Relaxed structures from a DFT study of CH2CHCH2 adsorbed on Co/Si-terminated CoSi(100) precovered with 12.8 Si per nm²

They can include metastable forms and reference structures, such as a clean host or a free molecule. Learned potentials proposed many of the starting structures, and made any amorphous part.

A slab (C3Co48H5Si63), relaxed in rev-vdW-DF2 with the first 48 atoms held:
119
Lattice="12.4992 0 0 -3.1248 9.3744 0 0 0 25" pbc="T T F"
Co 0 2.219 6
Co 6.25 2.219 6
Co 3.125 5.344 6
Co 9.374 5.344 6
Co 0 8.469 6
Co 6.25 8.469 6
Si 0.983 0 6.055
Si 7.232 0 6.055
Si 4.107 3.125 6.055
Si 10.357 3.125 6.055
Si 0.983 6.25 6.055
Si 7.232 6.25 6.055
Si 4.687 0.58 6.874
Si 10.937 0.58 6.874
Co 2.468 1.562 6.929
Co 8.718 1.562 6.929
Si 1.562 3.704 6.874
Si 7.812 3.704 6.874
Co -0.657 4.687 6.929
Co 5.593 4.687 6.929
Si -1.562 6.829 6.874
Si 4.687 6.829 6.874
Co 2.468 7.812 6.929
Co 8.718 7.812 6.929
Co 4.687 2.468 8.21
Co 10.937 2.468 8.21
Co 1.562 5.593 8.21
Co 7.812 5.593 8.21
Co -1.562 8.718 8.21
Co 4.687 8.718 8.21
Si 0.58 1.562 8.264
Si 6.829 1.562 8.264
Si 3.704 4.687 8.264
Si 9.954 4.687 8.264
Si 0.58 7.812 8.264
Si 6.829 7.812 8.264
Co 5.344 0 9.139
Co 11.594 0 9.139
Si 3.125 0.983 9.084
Si 9.374 0.983 9.084
Co 2.219 3.125 9.139
Co 8.469 3.125 9.139
Si 0 4.107 9.084
Si 6.25 4.107 9.084
Co -0.906 6.25 9.139
Co 5.344 6.25 9.139
Si 3.125 7.232 9.084
Si 9.374 7.232 9.084
Co 0.023 2.206 10.415
Co 6.246 2.23 10.426
Co 3.145 5.338 10.399
Co 9.376 5.365 10.421
Co -0.02 8.479 10.432
Co 6.292 8.473 10.419
Si 7.247 0.018 10.456
Si 4.106 3.113 10.506
Si 10.36 3.131 10.464
Si 0.979 6.261 10.451
Si 7.238 6.26 10.522
Si -2.156 9.357 10.541
Si 4.681 0.562 11.305
Si 10.967 0.567 11.311
Co 8.722 1.583 11.315
Si 1.578 3.689 11.271
Si 7.806 3.695 11.319
Co -0.673 4.684 11.3
Si -1.581 6.811 11.329
Si 4.716 6.821 11.259
Co 2.47 7.821 11.283
Co 2.464 1.545 11.399
Co 5.592 4.658 11.381
Co 8.69 7.82 11.482
Co 1.588 5.593 12.515
Co 4.737 8.719 12.53
Co 10.978 2.459 12.556
Co 7.822 5.536 12.629
Co 4.712 2.379 12.664
Co -1.564 8.614 12.711
Si 0.587 1.533 12.809
Si 6.882 1.548 12.783
Si 3.702 4.665 12.763
Si 9.973 4.681 12.823
Si 0.622 7.782 12.777
Si 6.841 7.805 12.881
Si 9.446 0.936 13.429
Si 0.066 4.035 13.385
Si 3.183 7.157 13.364
Co 2.216 3.12 13.522
Co -0.816 6.14 13.517
Co 5.301 6.184 13.462
Co 2.31 9.272 13.505
Si 3.2 0.912 13.608
Co 8.534 3.057 13.578
Si 6.331 4.056 13.659
Si 9.4 7.088 13.748
Co 11.603 0.026 13.804
Si 4.938 2.712 15.034
Si -1.307 9.042 15.045
Si 6.186 6.875 15.382
Si 6.203 0.801 15.54
Si 9.242 4.032 15.522
Si -0.915 4.843 15.544
Si 3.946 6.223 15.542
Si -0.092 7.071 15.514
Si 2.184 7.985 15.515
Si 8.5 1.663 15.61
Si 0.927 3.18 15.557
Si 3.09 4.004 15.551
Si 6.995 9.071 15.632
Si 0.081 0.997 15.774
Si 8.405 6.268 15.845
C 8.746 7.442 17.348
C 7.912 8.765 17.344
H 9.824 7.678 17.371
C 11.9 0.641 17.523
H 11.283 1.503 17.827
H 7.123 8.694 18.115
H 0.209 0.524 18.267
H 8.531 6.876 18.27

A slab (C3Co48H5Si63), relaxed in rev-vdW-DF2 with the first 48 atoms held:
119
Lattice="12.4992 0 0 -3.1248 9.3744 0 0 0 25" pbc="T T F"
Co 0 2.219 6
Co 6.25 2.219 6
Co 3.125 5.344 6
Co 9.374 5.344 6
Co 0 8.469 6
Co 6.25 8.469 6
Si 0.983 0 6.055
Si 7.232 0 6.055
Si 4.107 3.125 6.055
Si 10.357 3.125 6.055
Si 0.983 6.25 6.055
Si 7.232 6.25 6.055
Si 4.687 0.58 6.874
Si 10.937 0.58 6.874
Co 2.468 1.562 6.929
Co 8.718 1.562 6.929
Si 1.562 3.704 6.874
Si 7.812 3.704 6.874
Co -0.657 4.687 6.929
Co 5.593 4.687 6.929
Si -1.562 6.829 6.874
Si 4.687 6.829 6.874
Co 2.468 7.812 6.929
Co 8.718 7.812 6.929
Co 4.687 2.468 8.21
Co 10.937 2.468 8.21
Co 1.562 5.593 8.21
Co 7.812 5.593 8.21
Co -1.562 8.718 8.21
Co 4.687 8.718 8.21
Si 0.58 1.562 8.264
Si 6.829 1.562 8.264
Si 3.704 4.687 8.264
Si 9.954 4.687 8.264
Si 0.58 7.812 8.264
Si 6.829 7.812 8.264
Co 5.344 0 9.139
Co 11.594 0 9.139
Si 3.125 0.983 9.084
Si 9.374 0.983 9.084
Co 2.219 3.125 9.139
Co 8.469 3.125 9.139
Si 0 4.107 9.084
Si 6.25 4.107 9.084
Co -0.906 6.25 9.139
Co 5.344 6.25 9.139
Si 3.125 7.232 9.084
Si 9.374 7.232 9.084
Co 0.033 2.215 10.41
Co 6.236 2.222 10.436
Co 3.152 5.348 10.414
Co 9.364 5.351 10.421
Co 0.008 8.486 10.423
Co 6.276 8.469 10.41
Si 0.986 0.001 10.508
Si 7.236 0.013 10.464
Si 4.101 3.109 10.523
Si 10.363 3.127 10.459
Si 7.234 6.247 10.51
Si 0.987 6.268 10.46
Si 4.678 0.556 11.336
Si 10.968 0.567 11.287
Co 8.724 1.559 11.306
Si 1.584 3.695 11.282
Si 7.805 3.68 11.309
Co -0.66 4.69 11.292
Si -1.581 6.814 11.305
Si 4.718 6.83 11.27
Co 2.457 7.838 11.331
Co 2.455 1.551 11.421
Co 5.587 4.674 11.395
Co 8.711 7.804 11.399
Co 10.973 2.453 12.54
Co 1.599 5.604 12.533
Co 4.738 8.727 12.549
Co -1.548 8.66 12.608
Co 4.669 2.344 12.687
Co 7.836 5.518 12.663
Si 0.596 1.534 12.846
Si 6.858 1.502 12.804
Si 3.706 4.679 12.78
Si 9.986 4.653 12.778
Si 0.596 7.802 12.82
Si 6.858 7.819 12.796
Si 9.447 0.916 13.434
Si 0.052 4.042 13.383
Si 3.222 7.174 13.381
Co 8.53 3.013 13.512
Co -0.869 6.153 13.488
Co 5.362 6.247 13.518
Co 2.205 3.113 13.557
Si 6.341 4.047 13.579
Co 8.49 9.345 13.593
Si 3.148 0.833 13.702
Si 9.466 7.179 13.666
Co 2.312 9.236 13.724
Si 4.939 2.865 14.987
Si 8.04 5.87 15.045
Si 4.035 6.082 15.444
Si -0.112 7.022 15.428
Si 0.179 0.679 15.513
Si 0.816 3.042 15.534
Si 9.265 3.921 15.541
Si -0.963 4.814 15.532
Si 10.294 0.029 15.629
Si 8.378 1.738 15.568
Si 3.006 3.937 15.624
Si 6.166 7.159 15.563
Si 2.158 7.663 15.568
Si 6.017 0.99 15.697
Si -0.652 9.312 15.843
C 5.119 0.411 17.322
C 3.569 0.601 17.312
H 3.332 1.673 17.421
C 2.41 8.314 17.369
H 3.468 8.215 17.656
H 1.808 7.699 18.065
H 3.175 0.107 18.223
H 5.51 0.968 18.194
